Relaxed structures: ScOBr on InSe

In the stack, the two sheets are strained by up to about 3% to share a cell.

The stack (Br24In24O24Sc24Se24), relaxed in r2SCAN+rVV10:
120
Lattice="10.633 0 0 3.2921 15.7791 0 0 0 28.6306" pbc="T T F"
Se 8.358 0.433 7
Se 1.543 1.747 7.002
Se 5.362 3.062 7.002
Se 9.182 4.379 7
Se 2.367 5.693 7.001
Se 6.185 7.007 7.002
Se 10.005 8.324 7
Se 3.19 9.638 7.002
Se 7.008 10.952 7.002
Se 10.828 12.268 7
Se 4.012 13.582 7.003
Se 7.831 14.896 7.002
In 0.003 0.007 8.276
In 3.821 1.321 8.275
In 7.641 2.636 8.273
In 0.827 3.952 8.275
In 4.644 5.266 8.275
In 8.465 6.581 8.273
In 1.65 7.897 8.276
In 5.468 9.21 8.276
In 9.287 10.525 8.275
In 2.473 11.841 8.277
In 6.29 13.155 8.276
In 10.11 14.47 8.275
In 0.005 0.004 11.066
In 3.819 1.321 11.064
In 7.639 2.635 11.054
In 0.832 3.951 11.061
In 4.644 5.268 11.064
In 8.465 6.585 11.055
In 1.654 7.897 11.063
In 5.468 9.214 11.068
In 9.287 10.528 11.063
In 2.473 11.84 11.068
In 6.288 13.156 11.068
In 10.106 14.468 11.061
Se 8.35 0.436 12.324
Se 1.539 1.752 12.343
Se 5.361 3.055 12.329
Se 9.181 4.381 12.312
Se 2.368 5.697 12.341
Se 6.192 7.001 12.334
Se 10.012 8.324 12.326
Se 3.192 9.639 12.349
Se 7.012 10.948 12.345
Se 10.826 12.27 12.337
Se 7.827 14.892 12.34
Se 4.01 13.584 12.351
Br 2.087 0.164 15.811
Br 5.634 0.178 15.811
Br 9.18 0.167 15.825
Br 2.017 4.109 15.813
Br 5.566 4.129 15.822
Br 9.107 4.109 15.836
Br 1.951 8.058 15.807
Br 5.493 8.071 15.818
Br 9.034 8.056 15.822
Br 5.436 12.006 15.809
Br 8.979 12.006 15.807
Br 12.531 12.004 15.809
Sc 0.311 0.167 17.795
Sc 3.855 0.169 17.791
Sc 7.399 0.17 17.794
Sc 3.79 4.113 17.794
Sc 7.335 4.114 17.799
Sc 10.881 4.113 17.797
Sc 3.727 8.059 17.792
Sc 7.271 8.058 17.796
Sc 10.817 8.058 17.792
Sc 3.666 12.003 17.791
Sc 7.209 12.003 17.79
Sc 10.754 12.003 17.79
O 3.823 2.141 18.444
O 7.367 2.141 18.445
O 10.912 2.141 18.445
O 3.759 6.086 18.444
O 7.304 6.087 18.446
O 10.849 6.087 18.444
O 3.696 10.031 18.444
O 7.241 10.031 18.444
O 10.786 10.031 18.443
O 3.634 13.975 18.445
O 7.178 13.976 18.443
O 10.722 13.975 18.443
O 2.084 0.169 19.004
O 5.626 0.169 19.003
O 9.172 0.168 19.006
O 2.02 4.113 19.005
O 5.562 4.113 19.007
O 9.108 4.114 19.009
O 1.955 8.059 19.002
O 5.499 8.058 19.005
O 9.045 8.059 19.006
O 5.438 12.004 19.002
O 8.982 12.003 19.002
O 12.526 12.003 19.003
Sc 2.051 2.14 19.656
Sc 5.595 2.141 19.656
Sc 9.14 2.141 19.656
Sc 1.988 6.087 19.655
Sc 5.531 6.086 19.656
Sc 9.077 6.086 19.657
Sc 5.469 10.031 19.655
Sc 9.013 10.03 19.656
Sc 12.558 10.031 19.655
Sc 5.406 13.975 19.655
Sc 8.95 13.975 19.654
Sc 12.494 13.975 19.656
Br 3.822 2.144 21.634
Br 7.368 2.143 21.634
Br 10.911 2.143 21.633
Br 3.759 6.088 21.633
Br 7.303 6.088 21.634
Br 10.85 6.088 21.634
Br 3.697 10.033 21.634
Br 7.241 10.033 21.633
Br 10.785 10.033 21.634
Br 3.633 13.978 21.634
Br 7.179 13.978 21.634
Br 10.722 13.978 21.633
